Relaxed structures from a DFT study of the etch step Cl2(g) → 2 Cl (each on 1 Si) (Cl2 breaking its Cl-Cl bond) on bare Si(100), with buckled dimers (p(2×2))

They can include metastable forms and reference structures, such as a clean host or a free molecule. Learned potentials proposed many of the starting structures, and made any amorphous part.

A slab (Cl2H18Si56), relaxed in r2SCAN+rVV10 with the first 32 atoms held:
76
Lattice="10.8715 0 0 0 10.8715 0 0 0 25" pbc="T T F"
H 0.814 0.798 6.007
H 6.227 0.815 6
H 1.92 1.904 6.007
H 7.338 1.927 6
H 3.515 3.532 6.007
H 8.969 3.509 6
H 4.622 4.638 6.007
H 10.08 4.62 6
H 6.25 6.233 6.007
H 0.791 6.251 6
H 7.356 7.339 6.007
H 1.903 7.362 6
H 3.533 8.945 6
H 8.951 8.968 6.007
H 4.644 10.056 6
H 10.057 10.074 6.007
Si 0 0 6.928
Si 5.436 0 6.928
Si 2.718 2.718 6.928
Si 8.154 2.718 6.928
Si 0 5.436 6.928
Si 5.436 5.436 6.928
Si 2.718 8.154 6.928
Si 8.154 8.154 6.928
Si 4.077 1.359 8.287
Si 9.513 1.359 8.287
Si 1.359 4.077 8.287
Si 6.795 4.077 8.287
Si 4.077 6.795 8.287
Si 9.513 6.795 8.287
Si 1.359 9.513 8.287
Si 6.795 9.513 8.287
Si 8.143 0.01 9.647
Si 5.467 2.68 9.641
Si 10.84 2.756 9.642
Si 8.164 5.428 9.644
Si 2.698 5.454 9.644
Si 0.039 8.118 9.644
Si 5.396 8.191 9.645
Si 2.738 10.855 9.642
Si 1.359 1.376 10.902
Si 4.078 4.058 10.903
Si 6.775 6.809 10.917
Si 9.534 9.5 10.918
Si 6.799 1.338 11.086
Si 9.505 4.099 11.083
Si 1.376 6.791 11.098
Si 4.06 9.521 11.099
Si 2.722 2.713 12.235
Si 5.408 5.443 12.219
Si 0.042 10.854 12.222
Si 8.153 8.156 12.251
Si 8.152 2.72 12.465
Si 10.863 5.448 12.497
Si 2.717 8.157 12.518
Si 5.438 10.864 12.505
Si 9.606 1.305 13.696
Si 4.001 1.433 13.739
Si 1.427 4.005 13.72
Si 6.697 4.123 13.716
Si 4.204 6.755 13.742
Si 9.525 6.95 13.782
Si 6.78 9.359 13.784
Si 1.242 9.556 13.766
Si 7.452 6.183 14.503
Si 8.858 10.118 14.499
Si 0.534 2.186 14.933
Si 3.217 4.965 14.916
Si 2.226 0.471 14.953
Si 4.902 3.24 14.963
Si 5.839 7.703 15.198
Si 10.467 8.6 15.202
H 2.579 0.145 16.365
H 5.296 2.89 16.357
Cl 10.799 2.703 16.849
Cl 2.657 5.53 16.833

A slab (Cl2H16Si56), relaxed in r2SCAN+rVV10 with the first 32 atoms held:
74
Lattice="10.8715 0 0 0 10.8715 0 0 0 25" pbc="T T F"
H 0.814 0.798 6.007
H 6.227 0.815 6
H 1.92 1.904 6.007
H 7.338 1.927 6
H 3.515 3.532 6.007
H 8.969 3.509 6
H 4.622 4.638 6.007
H 10.08 4.62 6
H 6.25 6.233 6.007
H 0.791 6.251 6
H 7.356 7.339 6.007
H 1.903 7.362 6
H 3.533 8.945 6
H 8.951 8.968 6.007
H 4.644 10.056 6
H 10.057 10.074 6.007
Si 0 0 6.928
Si 5.436 0 6.928
Si 2.718 2.718 6.928
Si 8.154 2.718 6.928
Si 0 5.436 6.928
Si 5.436 5.436 6.928
Si 2.718 8.154 6.928
Si 8.154 8.154 6.928
Si 4.077 1.359 8.287
Si 9.513 1.359 8.287
Si 1.359 4.077 8.287
Si 6.795 4.077 8.287
Si 4.077 6.795 8.287
Si 9.513 6.795 8.287
Si 1.359 9.513 8.287
Si 6.795 9.513 8.287
Si 8.142 0.011 9.643
Si 5.464 2.682 9.641
Si 10.845 2.753 9.645
Si 8.164 5.427 9.644
Si 2.7 5.452 9.645
Si 0.038 8.119 9.643
Si 5.395 8.19 9.642
Si 2.738 10.856 9.643
Si 1.366 1.378 10.914
Si 4.083 4.061 10.913
Si 6.775 6.811 10.914
Si 9.533 9.502 10.915
Si 6.797 1.338 11.08
Si 9.506 4.097 11.08
Si 1.374 6.79 11.095
Si 4.058 9.518 11.096
Si 5.408 5.451 12.228
Si 8.155 8.156 12.243
Si 0.039 10.858 12.224
Si 2.723 2.722 12.257
Si 8.152 2.714 12.456
Si 10.86 5.449 12.493
Si 2.719 8.151 12.514
Si 5.447 10.852 12.496
Si 9.598 1.304 13.695
Si 4.02 1.409 13.743
Si 1.419 4.018 13.729
Si 6.708 4.114 13.715
Si 4.204 6.761 13.75
Si 9.513 6.942 13.772
Si 6.78 9.348 13.781
Si 1.233 9.535 13.757
Si 7.441 6.178 14.498
Si 8.852 10.116 14.493
Si 2.199 0.482 14.873
Si 0.526 2.191 14.922
Si 4.891 3.251 14.9
Si 3.213 4.972 14.917
Si 5.837 7.704 15.21
Si 10.454 8.591 15.192
Cl 10.798 2.703 16.841
Cl 2.685 5.507 16.849
